Relaxed surfaces of Te3Po2 (P3121)

Miller indices refer to the conventional cell with roughly a = 4.5 Å, c = 29.9 Å. A slab's termination, or an adsorbate's site, needn't be the most stable one. Unless it was free, the lattice is the bulk crystal's, which may come from another functional.

A (10-10) slab (18 Po and 27 Te atoms), relaxed in r2SCAN+rVV10:
45
Lattice="4.4973 0 0 0 30.3283 0 0 0 24.6135" pbc="T T F"
Po 1.658 12.076 7.323
Te 1.747 5.991 7.375
Po 1.647 18.14 7.373
Te 1.683 30.316 7.441
Te 1.652 24.259 7.453
Po 3.656 1.99 8.337
Po 3.667 8.001 8.324
Te 3.414 14.124 8.365
Te 3.376 20.218 8.445
Te 3.367 26.253 8.4
Te 1.7 4.005 9.365
Te 1.715 10.014 9.373
Te 1.605 16.123 9.425
Po 1.549 28.281 9.526
Po 1.521 22.268 9.555
Po 3.799 12.116 11.162
Po 3.772 18.172 11.164
Te 3.903 0.024 11.341
Te 3.918 6.039 11.297
Te 3.823 24.285 11.308
Po 1.372 2.056 12.313
Po 1.372 8.054 12.3
Te 1.123 14.144 12.291
Te 1.081 20.219 12.307
Te 1.123 26.294 12.323
Te 3.918 4.071 13.317
Te 3.903 10.085 13.273
Te 3.823 16.152 13.305
Po 3.772 22.265 13.45
Po 3.799 28.322 13.451
Po 1.549 12.157 15.087
Po 1.521 18.17 15.058
Te 1.715 0.095 15.24
Te 1.7 6.105 15.249
Te 1.605 24.315 15.188
Te 3.367 14.185 16.213
Te 3.376 20.22 16.169
Te 3.414 26.313 16.249
Po 3.667 2.109 16.29
Po 3.656 8.12 16.277
Te 1.747 4.119 17.239
Te 1.683 10.121 17.172
Te 1.652 16.178 17.161
Po 1.647 22.298 17.241
Po 1.658 28.362 17.291

A (11-20) slab (30 Po and 45 Te atoms), relaxed in r2SCAN+rVV10 with the first 30 atoms held:
75
Lattice="7.7896 0 0 0 30.3283 0 0 0 25.4805" pbc="T T F"
Te 0 10.109 11.178
Te 0.081 4.053 11.288
Te 7.709 16.166 11.288
Po 5.122 8.066 11.647
Po 2.668 12.153 11.647
Po 7.754 22.262 11.584
Po 0.035 28.285 11.584
Po 5.157 2.044 11.708
Po 2.633 18.175 11.708
Te 2.948 6.057 11.756
Te 4.842 14.162 11.756
Te 3.002 0 11.881
Te 4.788 20.219 11.881
Te 2.867 24.271 11.896
Te 4.922 26.276 11.896
Te 3.895 10.109 13.427
Te 3.975 4.053 13.536
Te 3.814 16.166 13.536
Po 3.86 22.262 13.833
Po 3.93 28.285 13.833
Po 1.227 8.066 13.896
Po 6.563 12.153 13.896
Po 1.262 2.044 13.957
Te 6.843 6.057 14.005
Te 0.947 14.162 14.005
Po 6.528 18.175 13.957
Te 6.897 0 14.13
Te 0.893 20.219 14.13
Te 6.762 24.271 14.145
Te 1.028 26.276 14.145
Po 4.929 8.059 7.279
Po 2.861 12.16 7.279
Po 4.926 1.989 7.355
Te 2.967 6.01 7.362
Te 4.823 14.209 7.362
Po 2.864 18.23 7.355
Te 4.848 20.258 7.459
Te 2.939 24.301 7.468
Te 4.851 26.246 7.468
Te 2.942 30.289 7.459
Te 3.895 10.109 9.126
Te 3.939 4.016 9.189
Te 3.851 16.203 9.189
Po 1.125 8.08 9.361
Po 6.665 12.139 9.361
Po 3.871 22.292 9.375
Po 3.918 28.255 9.375
Po 1.142 2.007 9.461
Te 6.851 5.989 9.471
Te 0.939 14.23 9.471
Po 6.648 18.212 9.461
Te 0.94 20.283 9.639
Te 6.85 30.264 9.639
Te 6.804 24.264 9.662
Te 0.986 26.284 9.662
Te 0 10.109 15.624
Te 0.049 4.073 15.725
Te 7.741 16.146 15.725
Po 7.775 22.256 15.974
Po 0.015 28.291 15.974
Po 5.146 2.107 16.223
Po 5.059 8.117 16.176
Po 2.731 12.102 16.176
Po 2.644 18.111 16.223
Te 2.993 0.043 16.336
Te 2.96 6.062 16.269
Te 4.829 14.157 16.269
Te 4.796 20.176 16.336
Te 2.836 24.279 16.385
Te 4.953 26.268 16.385
Te 4.026 4.137 17.932
Te 3.895 10.109 17.876
Te 3.764 16.081 17.932
Po 3.807 22.204 18.118
Po 3.983 28.343 18.118

A (01-11) slab (18 Po and 27 Te atoms), relaxed in r2SCAN+rVV10 with the first 16 atoms held:
45
Lattice="4.4973 0 0 -2.2487 30.5773 0 0 0 26.5599" pbc="T T F"
Po -0.749 23.23 11.185
Po 1.437 8.988 11.741
Te -0.64 17.147 11.684
Te 3.982 0.878 11.918
Te -0.515 11.133 12.402
Po 1.437 3.024 12.578
Te 1.609 25.441 12.636
Po 1.5 19.359 13.135
Te 3.997 5.143 13.307
Te -1.109 27.56 13.4
Po 1.561 13.382 13.867
Te -1.218 21.542 14.091
Po 1.561 29.703 14.316
Te -1.109 15.525 14.783
Te 1.749 7.365 14.876
Po 1.5 23.726 15.048
Te 1.938 6.433 7.268
Po -0.613 8.603 7.99
Te 1.814 0.388 8.061
Te 1.886 10.747 8.259
Po 3.771 2.499 8.698
Te -0.533 24.931 8.841
Te 1.826 4.653 9.407
Po -0.584 18.888 9.428
Te 1.179 27.03 9.526
Po -0.924 12.678 9.981
Te 1.12 21.065 10.288
Po -0.633 29.204 10.367
Te 3.98 6.896 11.022
Te 1.067 14.919 10.963
Po 3.698 9.467 15.646
Te 1.543 17.725 15.574
Te 1.764 1.466 15.729
Te 1.754 11.614 16.259
Po 3.732 3.573 16.527
Te -0.646 25.986 16.482
Po -0.763 19.977 17.047
Te 1.803 5.69 17.168
Te 1.16 28.093 17.318
Po -0.829 14.318 17.454
Te 1.097 22.089 17.987
Po -0.596 30.267 18.055
Te 0.932 16.271 18.642
Po -0.632 24.277 18.809
Te -0.756 18.314 19.459

A (10-11) slab (18 Po and 27 Te atoms), relaxed in r2SCAN+rVV10 with the first 20 atoms held:
45
Lattice="4.4973 0 0 2.2487 30.5773 0 0 0 26.7352" pbc="T T F"
Te 3.982 8.921 11.034
Te 3.858 23.202 11.013
Te 5.528 19.062 11.436
Te 3.982 29.203 11.838
Te 3.858 14.922 11.859
Te 5.637 25.059 12.288
Te 1.749 4.65 12.476
Po 3.748 20.933 12.913
Po 3.686 0.534 13.019
Po 1.561 10.726 13.02
Po 3.686 6.516 13.716
Po 3.809 26.901 13.715
Po 1.5 16.695 13.822
Te 1.749 2.4 14.259
Te 3.389 12.569 14.448
Te 1.733 8.425 14.897
Te 6.106 22.706 14.876
Te 3.28 18.566 15.299
Te 1.609 14.426 15.722
Te 6.231 28.707 15.701
Te 1.855 23.713 7.281
Te 3.331 19.555 7.763
Te 6.304 29.678 7.991
Te 3.578 25.573 8.479
Te 4.044 5.091 8.647
Po 1.522 0.991 9.12
Po 1.661 21.463 9.085
Po 3.964 11.212 9.273
Po 1.452 7.004 9.809
Po 6.195 27.417 9.821
Po 3.73 17.394 9.869
Te 4.05 2.869 10.369
Te 1.212 13.129 10.632
Te 3.443 24.54 16.193
Te 4.001 4.17 16.38
Po 1.58 20.459 16.69
Po 1.441 0.048 16.942
Po 3.798 10.184 16.914
Po 6.199 26.441 17.504
Po 1.477 6.039 17.641
Po 3.537 15.94 17.658
Te 4.024 1.949 18.105
Te 1.155 12.001 18.346
Te 3.988 7.915 18.755
Te 3.876 13.848 19.512

A (11-21) slab (30 Po and 45 Te atoms), relaxed in r2SCAN+rVV10 with the first 30 atoms held:
75
Lattice="7.7896 0 0 3.8948 30.4115 0 0 0 26.7973" pbc="T T F"
Te 2.948 5.589 11.293
Po 5.122 7.6 11.333
Po 2.668 11.676 11.635
Te 7.709 15.705 11.573
Te 4.842 13.672 11.892
Po 2.633 17.678 12.141
Po 7.754 21.763 12.32
Te 4.788 19.703 12.464
Te 10.657 23.743 12.779
Po 7.825 27.768 12.765
Te 3.975 3.458 12.92
Te 4.922 25.742 12.927
Po 1.262 1.424 13.191
Te 10.792 29.785 13.212
Te 3.895 9.507 13.259
Te 6.843 5.422 13.536
Po 1.227 7.434 13.575
Te 3.814 15.539 13.815
Po 6.563 11.51 13.878
Te 8.736 13.506 14.135
Po 6.528 17.511 14.384
Po 3.86 21.596 14.562
Te 8.682 19.537 14.707
Te 6.762 23.577 15.022
Po 3.93 27.602 15.008
Te 7.87 3.292 15.162
Te 8.817 25.576 15.17
Po 5.157 1.258 15.433
Te 7.79 9.34 15.501
Te 6.897 29.618 15.454
Po 2.827 11.926 7.254
Te 4.785 13.977 7.549
Po 2.847 18.02 7.818
Te 4.822 20.047 8.061
Te 10.701 24.098 8.378
Te 4.813 26.05 8.503
Te 3.974 9.679 8.642
Po 1.001 1.725 8.822
Te 10.691 30.099 8.839
Te 6.891 5.811 9.145
Po 1.321 7.961 9.137
Po 6.528 11.787 9.394
Te 3.838 15.865 9.5
Te 8.675 13.834 9.641
Po 6.627 17.866 9.905
Po 3.862 21.949 10.123
Te 8.708 19.915 10.234
Te 6.799 23.9 10.548
Po 3.911 27.896 10.574
Te 7.79 3.671 10.719
Te 8.76 25.915 10.69
Po 5.076 1.54 10.939
Te 6.865 29.917 10.989
Te 7.816 9.719 11.054
Te 3.021 5.294 15.752
Po 5.288 7.448 15.875
Te 7.714 15.361 16.01
Po 2.752 11.368 16.242
Te 4.838 13.384 16.441
Po 2.629 17.314 16.675
Po 7.77 21.44 16.705
Te 4.79 19.332 16.892
Po 7.827 27.454 17.15
Te 10.629 23.421 17.258
Te 4.026 3.147 17.375
Te 4.957 25.382 17.403
Po 1.29 1.068 17.731
Te 10.802 29.475 17.659
Te 4.079 9.272 17.764
Po 1.65 6.667 17.897
Te 7.091 5.032 18.096
Te 3.788 15.194 18.239
Po 3.825 21.232 18.834
Po 3.955 27.303 19.291
Te 7.917 2.899 19.628
